Relaxed crystal structures

Mg2ZrBr6 (P3m1), relaxed in r2SCAN+rVV10:
{"group": "P3m1", "cell": {"a": 3.705, "c": 19.476}, "sites": [["Zr", "1a", 0, 0, 0], ["Mg", "1a", 0, 0, 0.3357], ["Mg", "1b", "1/3", "2/3", 0.6634], ["Br", "1b", "1/3", "2/3", 0.0905], ["Br", "1c", "2/3", "1/3", 0.2564], ["Br", "1b", "1/3", "2/3", 0.4148], ["Br", "1c", "2/3", "1/3", 0.5842], ["Br", "1a", 0, 0, 0.7426], ["Br", "1b", "1/3", "2/3", 0.9094]]}

Ca2ThBr6 (P3m1), relaxed in r2SCAN+rVV10:
{"group": "P3m1", "cell": {"a": 4.055, "c": 19.861}, "sites": [["Th", "1a", 0, 0, 0], ["Ca", "1a", 0, 0, 0.3363], ["Ca", "1b", "1/3", "2/3", 0.6616], ["Br", "1b", "1/3", "2/3", 0.0977], ["Br", "1c", "2/3", "1/3", 0.2537], ["Br", "1b", "1/3", "2/3", 0.4189], ["Br", "1c", "2/3", "1/3", 0.5789], ["Br", "1a", 0, 0, 0.7442], ["Br", "1b", "1/3", "2/3", 0.9022]]}

Mg2ThBr6 (P3m1), relaxed in r2SCAN+rVV10:
{"group": "P3m1", "cell": {"a": 3.826, "c": 19.825}, "sites": [["Th", "1a", 0, 0, 0], ["Mg", "1a", 0, 0, 0.3412], ["Mg", "1b", "1/3", "2/3", 0.6574], ["Br", "1b", "1/3", "2/3", 0.1047], ["Br", "1c", "2/3", "1/3", 0.2655], ["Br", "1b", "1/3", "2/3", 0.4168], ["Br", "1c", "2/3", "1/3", 0.5817], ["Br", "1a", 0, 0, 0.7331], ["Br", "1b", "1/3", "2/3", 0.8952]]}

Ca2ThBr6 (P21/m), relaxed in r2SCAN+rVV10:
{"group": "P2_1/m", "cell": {"a": 21.805, "b": 3.965, "c": 8.269, "beta": 126.44}, "sites": [["Th", "2e", 0.0694, 0.25, 0.0119], ["Ca", "2e", 0.2494, 0.75, 0.0197], ["Ca", "2e", 0.4189, 0.25, 0.0162], ["Br", "2e", 0.2457, 0.25, 0.2659], ["Br", "2e", 0.0982, 0.75, 0.3274], ["Br", "2e", 0.0833, 0.75, 0.7523], ["Br", "2e", 0.4153, 0.75, 0.2606], ["Br", "2e", 0.2548, 0.25, 0.7803], ["Br", "2e", 0.5832, 0.25, 0.2383]]}

Ca2LaBr6 (P21/m), relaxed in r2SCAN+rVV10:
{"group": "P2_1/m", "cell": {"a": 8.111, "b": 4.177, "c": 17.799, "beta": 99.65}, "sites": [["Ca", "2e", 0.0119, 0.25, 0.2464], ["Ca", "2e", 0.3253, 0.25, 0.9199], ["La", "2e", 0.6394, 0.25, 0.5707], ["Br", "2e", 0.0805, 0.25, 0.4126], ["Br", "2e", 0.2337, 0.25, 0.7565], ["Br", "2e", 0.4285, 0.25, 0.0836], ["Br", "2e", 0.6136, 0.25, 0.3966], ["Br", "2e", 0.74, 0.25, 0.7476], ["Br", "2e", 0.922, 0.25, 0.0815]]}

Ca2ZrBr6 (P21/m), relaxed in r2SCAN+rVV10:
{"group": "P2_1/m", "cell": {"a": 21.143, "b": 3.916, "c": 7.989, "beta": 125.68}, "sites": [["Zr", "2e", 0.0611, 0.25, 0.0146], ["Ca", "2e", 0.2421, 0.75, 0.0256], ["Ca", "2e", 0.4151, 0.25, 0.0123], ["Br", "2e", 0.231, 0.25, 0.2641], ["Br", "2e", 0.0922, 0.75, 0.2993], ["Br", "2e", 0.0743, 0.75, 0.7768], ["Br", "2e", 0.4112, 0.75, 0.2659], ["Br", "2e", 0.2469, 0.25, 0.7734], ["Br", "2e", 0.5838, 0.25, 0.246]]}

Mg2ZrBr6 (P21/m), relaxed in r2SCAN+rVV10:
{"group": "P2_1/m", "cell": {"a": 19.788, "b": 3.676, "c": 7.832, "beta": 123.64}, "sites": [["Zr", "2e", 0.0648, 0.25, 0.0089], ["Mg", "2e", 0.2496, 0.75, 0.0144], ["Mg", "2e", 0.4177, 0.25, 0.0088], ["Br", "2e", 0.241, 0.25, 0.2425], ["Br", "2e", 0.0946, 0.75, 0.3071], ["Br", "2e", 0.0863, 0.75, 0.7726], ["Br", "2e", 0.4131, 0.75, 0.245], ["Br", "2e", 0.2554, 0.25, 0.7809], ["Br", "2e", 0.5801, 0.25, 0.2315]]}

Mg2ZrBr6 (P21/m), relaxed in r2SCAN+rVV10:
{"group": "P2_1/m", "cell": {"a": 6.572, "b": 3.68, "c": 19.543, "beta": 90.21}, "sites": [["Zr", "2e", 0.1915, 0.25, 0.0015], ["Mg", "2e", 0.2526, 0.25, 0.3372], ["Mg", "2e", 0.7521, 0.75, 0.338], ["Br", "2e", 0.0911, 0.75, 0.1017], ["Br", "2e", 0.5822, 0.25, 0.0764], ["Br", "2e", 0.918, 0.25, 0.2596], ["Br", "2e", 0.4208, 0.75, 0.2589], ["Br", "2e", 0.5846, 0.25, 0.4161], ["Br", "2e", 0.086, 0.75, 0.4158]]}
